Relaxed crystal structures

WOsC (P63mc), relaxed in r2SCAN:
{"group": "P6_3mc", "cell": {"a": 2.865, "c": 9.926}, "sites": [["W", "2b", "1/3", "2/3", 0.891], ["Os", "2b", "1/3", "2/3", 0.6097], ["C", "2b", "1/3", "2/3", 0.2442]]}

Re2C (P63mc), relaxed in r2SCAN:
{"group": "P6_3mc", "cell": {"a": 2.845, "c": 19.768}, "sites": [["Re", "2a", 0, 0, 0.0564], ["Re", "2a", 0, 0, 0.1978], ["C", "2b", "1/3", "2/3", 0.1284], ["Re", "2b", "1/3", "2/3", 0.3058], ["Re", "2b", "1/3", "2/3", 0.4466], ["C", "2a", 0, 0, 0.377]]}

Re2OsC (P63mc), relaxed in r2SCAN:
{"group": "P6_3mc", "cell": {"a": 2.817, "c": 28.36}, "sites": [["Re", "2a", 0, 0, 0.0175], ["C", "2b", "1/3", "2/3", 0.0661], ["Re", "2a", 0, 0, 0.1159], ["Re", "2b", "1/3", "2/3", 0.1909], ["C", "2a", 0, 0, 0.2414], ["Re", "2b", "1/3", "2/3", 0.2895], ["Os", "2a", 0, 0, 0.3648], ["Os", "2b", "1/3", "2/3", 0.9436]]}

WRe4OsC3 (P63mc), relaxed in r2SCAN:
{"group": "P6_3mc", "cell": {"a": 2.85, "c": 29.601}, "sites": [["Re", "2b", "1/3", "2/3", 0.0169], ["C", "2b", "1/3", "2/3", 0.5625], ["W", "2b", "1/3", "2/3", 0.112], ["C", "2b", "1/3", "2/3", 0.6602], ["Re", "2b", "1/3", "2/3", 0.2074], ["Re", "2b", "1/3", "2/3", 0.7786], ["C", "2b", "1/3", "2/3", 0.327], ["Re", "2b", "1/3", "2/3", 0.8726], ["Os", "2b", "1/3", "2/3", 0.4449]]}

WRe6C3N (P63mc), relaxed in r2SCAN:
{"group": "P6_3mc", "cell": {"a": 2.859, "c": 35.082}, "sites": [["Re", "2b", "1/3", "2/3", 0.0142], ["C", "2b", "1/3", "2/3", 0.5541], ["W", "2b", "1/3", "2/3", 0.0946], ["C", "2b", "1/3", "2/3", 0.636], ["Re", "2b", "1/3", "2/3", 0.175], ["Re", "2b", "1/3", "2/3", 0.7361], ["C", "2b", "1/3", "2/3", 0.2752], ["Re", "2b", "1/3", "2/3", 0.8153], ["Re", "2b", "1/3", "2/3", 0.3747], ["N", "2b", "1/3", "2/3", 0.9146], ["Re", "2b", "1/3", "2/3", 0.4549]]}

WRe4OsC3 (P-6m2), relaxed in r2SCAN:
{"group": "P-6m2", "cell": {"a": 2.849, "c": 29.607}, "sites": [["C", "1e", "2/3", "1/3", 0], ["W", "2h", "1/3", "2/3", 0.0483], ["C", "2i", "2/3", "1/3", 0.0973], ["Re", "2h", "1/3", "2/3", 0.1436], ["Re", "2i", "2/3", "1/3", 0.2155], ["C", "2h", "1/3", "2/3", 0.2635], ["Re", "2i", "2/3", "1/3", 0.3095], ["Os", "2h", "1/3", "2/3", 0.3818], ["Re", "2i", "2/3", "1/3", 0.4534], ["C", "1d", "1/3", "2/3", 0.5]]}

WRe4OsC3 (Cmc21), relaxed in r2SCAN:
{"group": "Cmc2_1", "cell": {"a": 8.561, "b": 4.936, "c": 9.872}, "sites": [["W", "4a", 0, 0.3338, 0.892], ["Re", "8b", 0.3338, 0.3327, 0.8901], ["Os", "4a", 0, 0.3316, 0.6093], ["Re", "8b", 0.3326, 0.3341, 0.6072], ["C", "4a", 0, 0.331, 0.2452], ["C", "8b", 0.3322, 0.3343, 0.2489]]}
